Relaxed structures: C2/m BaBiO3(10-1) on Pm-3m BaSnO3(110)

1 cell of BaBiO3(10-1) on 2 of BaSnO3(110), with [010] along [1-10]; the film is strained by −4.7% and −4.9% in the plane and +4.0% along its normal. The learned potential PET-MAD placed the film on the substrate, for up to three pairs of terminations. DFT then relaxed up to 6 Å on each side of the interface, with the rest of the substrate held and the rest of the film rigid, and the same atoms of each slab alone.

The interface (30 Ba, 16 Bi, 90 O and 14 Sn atoms), relaxed in r2SCAN+rVV10:
150
Lattice="0 5.8312 0 -8.2465 0 0 0 0 60.48" pbc="T T F"
O -6.184 4.471 7.557
O -2.061 4.471 7.557
Ba -8.245 5.684 8.566
Ba -4.122 5.684 8.566
O -8.245 2.621 8.709
O -4.122 2.621 8.709
Sn -6.183 2.974 8.806
Sn -2.06 2.974 8.806
O -6.185 1.304 10.005
O -2.061 1.304 10.005
O -6.188 4.23 10.377
O -2.065 4.23 10.377
O -4.124 0.017 11.636
O -0.001 0.017 11.636
Sn -6.185 5.826 11.64
Sn -2.062 5.826 11.64
Ba -4.126 2.889 11.687
Ba -0.003 2.889 11.687
O -6.185 1.458 13.109
O -2.062 1.458 13.109
O -6.185 4.373 13.109
O -2.062 4.373 13.109
Ba -4.123 0 14.567
Ba 0 0 14.567
Sn -6.185 2.916 14.567
O -4.123 2.916 14.567
Sn -2.062 2.916 14.567
O 0 2.916 14.567
O -6.185 1.458 16.025
O -2.062 1.458 16.025
O -6.185 4.373 16.025
O -2.062 4.373 16.025
Sn -6.185 0 17.483
O -4.123 0 17.483
Sn -2.062 0 17.483
O 0 0 17.483
Ba -4.123 2.916 17.483
Ba 0 2.916 17.483
O -6.185 1.458 18.941
O -2.062 1.458 18.941
O -6.185 4.373 18.941
O -2.062 4.373 18.941
Ba -4.123 0 20.398
Ba 0 0 20.398
Sn -6.185 2.916 20.398
O -4.123 2.916 20.398
Sn -2.062 2.916 20.398
O 0 2.916 20.398
O -6.185 1.458 21.856
O -2.062 1.458 21.856
O -6.185 4.373 21.856
O -2.062 4.373 21.856
Sn -6.193 0 23.314
Sn -2.055 0 23.306
O 0 0 23.264
Ba -8.245 2.916 23.309
Ba -4.125 2.916 23.31
O -4.125 0 23.35
O -6.241 1.445 24.784
O -2.009 1.45 24.77
O -6.242 4.386 24.784
O -2.007 4.381 24.77
O -4.14 2.917 26.082
Ba -4.112 0 26.221
Ba -0.017 0 26.183
Sn -6.173 2.915 26.233
Sn -2.077 2.916 26.226
O -8.228 2.915 26.35
O -6.02 1.501 27.748
O -2.197 1.518 27.696
O -6.022 4.329 27.749
O -2.196 4.314 27.697
O -8.205 0.002 28.837
Ba -4.132 2.915 29.212
Ba -0.013 2.914 29.211
Bi -6.235 5.83 29.3
Bi -2.045 5.83 29.323
O -4.223 5.83 29.604
O -6.497 1.441 30.798
O -6.495 4.39 30.799
O -1.673 1.466 31.047
O -1.669 4.351 31.029
O -4.015 2.916 31.892
Ba -8.217 0 32.522
Ba -4.092 0.001 32.458
Bi -6.166 2.913 32.497
Bi -2.038 2.917 32.507
O -0.058 2.929 33.089
O -2.396 1.496 34.022
O -2.406 4.352 34.005
O -5.833 1.414 34.181
O -5.83 4.387 34.202
O -8.152 0.051 35.161
Ba -8.222 2.91 35.717
Ba -4.113 2.916 35.707
Bi -6.169 5.829 35.714
Bi -2.045 5.827 35.715
O -4.184 5.796 36.261
O -6.512 1.437 37.227
O -6.502 4.411 37.244
O -1.69 1.472 37.423
O -1.693 4.33 37.403
O -4.012 2.966 38.383
Ba -8.22 0 38.929
Bi -6.151 2.911 38.936
Bi -2.029 2.913 38.935
Ba -4.081 5.826 38.938
O -0.044 2.881 39.483
O -2.371 4.352 40.448
O -2.361 1.496 40.465
O -5.799 1.414 40.624
O -5.796 4.387 40.645
O -8.118 0.051 41.604
Ba -8.187 2.91 42.16
Ba -4.079 2.916 42.15
Bi -6.135 5.829 42.157
Bi -2.011 5.827 42.157
O -4.15 5.796 42.704
O -6.477 1.437 43.67
O -6.467 4.411 43.687
O -1.659 4.33 43.846
O -1.655 1.472 43.866
O -3.978 2.966 44.826
Ba -8.185 0 45.372
Bi -6.117 2.911 45.379
Bi -1.994 2.913 45.378
Ba -4.047 5.826 45.381
O -0.009 2.881 45.926
O -2.327 1.496 46.908
O -2.337 4.352 46.891
O -5.765 1.414 47.067
O -5.761 4.387 47.088
O -8.062 0.044 48.036
Ba -8.039 2.892 48.539
Ba -4.081 2.89 48.63
Bi -6.095 5.824 48.624
Bi -1.951 5.792 48.573
O -4.092 0.005 49.06
O -1.711 3.921 49.935
O -6.396 1.562 50.098
O -6.398 4.427 50.11
O -1.701 1.04 50.635
O -3.945 2.591 51.377
Bi -1.916 2.83 51.677
Ba -4.045 5.582 51.689
Bi -6.095 2.56 52.033
Ba -8.091 5.563 52.029
O -0.023 2.511 52.401
O -5.938 0.751 52.938
O -2.113 4.425 52.899

The strained slab of C2/m BaBiO3(10-1) alone (16 Ba, 16 Bi and 48 O atoms), relaxed in r2SCAN+rVV10:
80
Lattice="0 5.8312 0 -8.2465 0 0 0 0 38.4" pbc="T T F"
O -2.215 2.153 6.824
O -6.053 4.306 6.876
O -8.145 0.402 7.391
Bi -2.074 0.338 7.712
Ba -0.069 3.169 7.751
Bi -6.244 0.073 8.076
Ba -4.113 3.154 8.08
O -4.214 0.334 8.375
O -6.444 1.855 9.116
O -1.789 1.354 9.65
O -1.771 4.332 9.653
O -6.444 4.807 9.82
O -4.077 2.922 10.7
Ba -4.081 0.031 11.117
Bi -2.07 2.924 11.13
Ba -0.124 0.033 11.208
Bi -6.213 2.961 11.179
O -0.1 2.882 11.72
O -2.398 1.498 12.678
O -2.408 4.355 12.661
O -5.836 1.417 12.837
O -5.832 4.39 12.858
O -8.155 0.054 13.817
Bi -6.171 0 14.37
Ba -8.224 2.913 14.373
Ba -4.116 2.918 14.363
Bi -2.047 5.83 14.371
O -4.186 5.799 14.917
O -6.514 1.44 15.883
O -6.504 4.414 15.899
O -1.692 1.474 16.079
O -1.695 4.332 16.058
O -4.014 2.969 17.039
Ba -8.222 0.003 17.585
Bi -6.153 2.914 17.592
Bi -2.031 2.916 17.591
Ba -4.083 5.829 17.594
O -0.046 2.883 18.139
O -2.363 1.498 19.121
O -2.373 4.355 19.104
O -5.801 1.417 19.28
O -5.798 4.39 19.301
O -8.12 0.054 20.26
Bi -6.137 0 20.813
Ba -8.189 2.913 20.815
Ba -4.081 2.918 20.806
Bi -2.013 5.83 20.813
O -4.152 5.799 21.36
O -6.479 1.44 22.326
O -6.469 4.414 22.342
O -1.657 1.474 22.522
O -1.661 4.332 22.501
O -3.98 2.969 23.482
Ba -8.187 0.003 24.028
Bi -6.119 2.914 24.035
Bi -1.997 2.916 24.034
Ba -4.049 5.829 24.037
O -0.012 2.883 24.581
O -2.339 4.355 25.547
O -2.329 1.498 25.564
O -5.767 1.417 25.723
O -5.764 4.39 25.744
O -8.065 0.047 26.692
Ba -8.041 2.895 27.195
Bi -1.953 5.795 27.229
Ba -4.083 2.893 27.286
Bi -6.097 5.827 27.28
O -4.094 0.008 27.716
O -1.714 3.924 28.591
O -6.398 1.564 28.753
O -6.4 4.429 28.765
O -1.703 1.043 29.291
O -3.947 2.594 30.033
Bi -1.918 2.833 30.333
Ba -4.047 5.585 30.345
Bi -6.097 2.563 30.688
Ba -8.093 5.565 30.685
O -0.025 2.514 31.057
O -5.941 0.754 31.594
O -2.116 4.428 31.555

The interface (30 Ba, 16 Bi, 90 O and 14 Sn atoms), relaxed in r2SCAN+rVV10:
150
Lattice="0 5.8312 0 -8.2465 0 0 0 0 60.48" pbc="T T F"
O -6.184 4.471 7.493
O -2.061 4.471 7.493
Ba -8.245 5.684 8.501
Ba -4.122 5.684 8.501
O -8.245 2.621 8.645
O -4.122 2.621 8.645
Sn -6.183 2.974 8.742
Sn -2.06 2.974 8.742
O -6.185 1.304 9.941
O -2.061 1.304 9.941
O -6.188 4.23 10.313
O -2.065 4.23 10.313
O -4.124 0.017 11.572
O -0.001 0.017 11.572
Ba -4.126 2.889 11.623
Ba -0.003 2.889 11.623
Sn -6.185 5.826 11.576
Sn -2.062 5.826 11.576
O -6.185 1.458 13.045
O -2.062 1.458 13.045
O -6.185 4.373 13.045
O -2.062 4.373 13.045
Ba -4.123 0 14.503
Ba 0 0 14.503
Sn -6.185 2.916 14.503
O -4.123 2.916 14.503
Sn -2.062 2.916 14.503
O 0 2.916 14.503
O -6.185 1.458 15.961
O -2.062 1.458 15.961
O -6.185 4.373 15.961
O -2.062 4.373 15.961
Sn -6.185 0 17.419
O -4.123 0 17.419
Sn -2.062 0 17.419
O 0 0 17.419
Ba -4.123 2.916 17.419
Ba 0 2.916 17.419
O -6.185 1.458 18.876
O -2.062 1.458 18.876
O -6.185 4.373 18.876
O -2.062 4.373 18.876
Ba -4.123 0 20.334
Ba 0 0 20.334
Sn -6.185 2.916 20.334
O -4.123 2.916 20.334
Sn -2.062 2.916 20.334
O 0 2.916 20.334
O -6.185 1.458 21.792
O -2.062 1.458 21.792
O -6.185 4.373 21.792
O -2.062 4.373 21.792
O -8.243 0.028 23.23
Sn -6.193 0.005 23.235
Ba -4.094 2.904 23.234
O -4.123 5.806 23.186
Sn -2.047 5.825 23.249
Ba -0.034 2.9 23.253
O -2.098 1.426 24.734
O -2.032 4.34 24.692
O -6.226 4.388 24.665
O -6.117 1.381 24.793
Ba -4.022 5.791 26.033
O -8.23 2.659 26.087
O -4.155 2.878 26.133
Sn -6.201 2.965 26.059
Sn -2.061 2.893 26.226
Ba -0.083 5.763 26.333
O -1.825 4.316 27.603
O -2.217 1.544 27.747
O -6.335 3.944 27.744
O -4.053 5.373 28.408
O -0.209 0.183 29.109
Ba -4.132 3.098 29.274
Ba -0.082 3.093 29.326
Bi -6.014 0.246 29.431
Bi -2.279 0.183 29.398
O -4.08 0.815 30.413
O -6.303 4.484 30.674
O -1.91 4.526 30.898
O -1.659 1.659 31.03
O -6.618 1.51 31.106
O -4.11 3.208 32.079
Ba -0.071 0.145 32.522
Bi -6.223 3.078 32.537
Bi -2.145 3.082 32.55
Ba -4.191 0.169 32.766
O -0.155 3.207 33.013
O -2.451 1.687 34.096
O -2.442 4.543 34.113
O -5.876 1.652 34.293
O -5.879 4.625 34.272
O -8.198 0.157 35.252
Bi -6.215 0.21 35.804
Bi -2.091 0.212 35.805
Ba -4.159 3.124 35.798
Ba -0.021 3.129 35.807
O -4.23 0.243 36.352
O -6.548 1.628 37.334
O -6.558 4.602 37.317
O -1.739 1.709 37.493
O -1.736 4.567 37.514
O -4.058 3.073 38.473
Ba -4.127 0.213 39.029
Ba -0.019 0.208 39.019
Bi -6.197 3.128 39.027
Bi -2.075 3.126 39.026
O -0.09 3.159 39.573
O -2.417 1.687 40.539
O -2.407 4.543 40.556
O -5.842 1.652 40.735
O -5.845 4.625 40.715
O -8.164 0.157 41.695
Bi -6.181 0.21 42.247
Bi -2.057 0.212 42.248
Ba -4.125 3.124 42.241
Ba -8.233 3.129 42.25
O -4.196 0.243 42.795
O -6.513 1.628 43.777
O -6.523 4.602 43.76
O -1.704 1.709 43.936
O -1.701 4.567 43.957
O -4.024 3.073 44.916
Ba -8.231 0.208 45.462
Ba -4.093 0.213 45.471
Bi -6.163 3.128 45.469
Bi -2.04 3.126 45.469
O -0.055 3.159 46.016
O -2.383 1.687 46.982
O -2.373 4.543 46.999
O -5.807 1.652 47.178
O -5.811 4.625 47.157
O -8.132 0.213 48.138
Ba -4.107 3.131 48.609
Bi -6.155 0.216 48.684
Bi -2.013 0.215 48.73
Ba -8.235 3.134 48.723
O -4.172 0.213 49.208
O -6.518 1.689 50.163
O -6.513 4.559 50.151
O -1.686 1.693 50.422
O -1.682 4.624 50.49
O -4.094 3.129 51.15
Ba -4.046 0.218 51.826
Bi -6.059 3.132 51.842
Bi -1.974 3.129 51.887
Ba -7.844 0.219 52.152
O -8.108 3.124 52.219
O -5.801 1.524 52.995
O -5.806 4.744 52.989

The strained slab of C2/m BaBiO3(10-1) alone (16 Ba, 16 Bi and 48 O atoms), relaxed in r2SCAN+rVV10:
80
Lattice="0 5.8312 0 -8.2465 0 0 0 0 38.4" pbc="T T F"
O -2.42 1.646 6.787
O -2.314 4.328 6.83
Ba -0.336 3.015 7.61
O -0.074 0.232 7.793
Bi -2.129 0.102 7.996
Bi -6.191 0.167 8.037
Ba -4.067 3.025 8.072
O -4.078 5.78 8.702
O -6.436 4.118 8.81
O -1.797 1.545 9.716
O -1.667 4.471 9.692
O -6.354 1.164 9.886
O -4.069 3.056 10.72
Bi -6.216 3.022 11.135
Ba -0.071 0.1 11.212
Bi -2.07 3.046 11.183
Ba -4.107 0.142 11.261
O -0.095 2.964 11.753
O -2.411 1.64 12.694
O -2.401 4.496 12.711
O -5.835 1.605 12.891
O -5.838 4.578 12.87
O -8.158 0.11 13.85
Bi -6.174 0.163 14.403
Bi -2.05 0.165 14.404
Ba -8.226 3.082 14.406
Ba -4.119 3.076 14.396
O -4.189 0.196 14.95
O -6.507 1.581 15.933
O -6.517 4.555 15.916
O -1.698 1.662 16.092
O -1.695 4.52 16.113
O -4.017 3.026 17.072
Ba -8.225 0.161 17.618
Ba -4.086 0.166 17.627
Bi -6.156 3.081 17.625
Bi -2.034 3.079 17.624
O -0.049 3.112 18.172
O -2.376 1.64 19.137
O -2.366 4.496 19.154
O -5.801 1.605 19.334
O -5.804 4.578 19.313
O -8.123 0.11 20.293
Bi -6.14 0.163 20.846
Bi -2.016 0.165 20.847
Ba -8.192 3.082 20.849
Ba -4.084 3.076 20.839
O -4.155 0.196 21.393
O -6.472 1.581 22.376
O -6.482 4.555 22.359
O -1.664 1.662 22.535
O -1.66 4.52 22.555
O -3.983 3.026 23.515
Ba -8.19 0.161 24.061
Ba -4.052 0.166 24.07
Bi -6.122 3.081 24.068
Bi -2 3.079 24.067
O -0.014 3.112 24.615
O -2.342 1.64 25.58
O -2.332 4.496 25.597
O -5.766 1.605 25.777
O -5.77 4.578 25.756
O -8.091 0.166 26.737
Ba -4.066 3.084 27.208
Bi -6.114 0.169 27.283
Bi -1.972 0.168 27.328
Ba -8.194 3.087 27.322
O -4.131 0.166 27.806
O -6.472 4.512 28.75
O -6.477 1.641 28.762
O -1.645 1.646 29.021
O -1.641 4.577 29.089
O -4.053 3.082 29.749
Ba -4.005 0.171 30.425
Bi -6.018 3.085 30.44
Bi -1.933 3.082 30.485
Ba -7.803 0.172 30.75
O -8.068 3.077 30.818
O -5.76 1.477 31.594
O -5.765 4.697 31.588
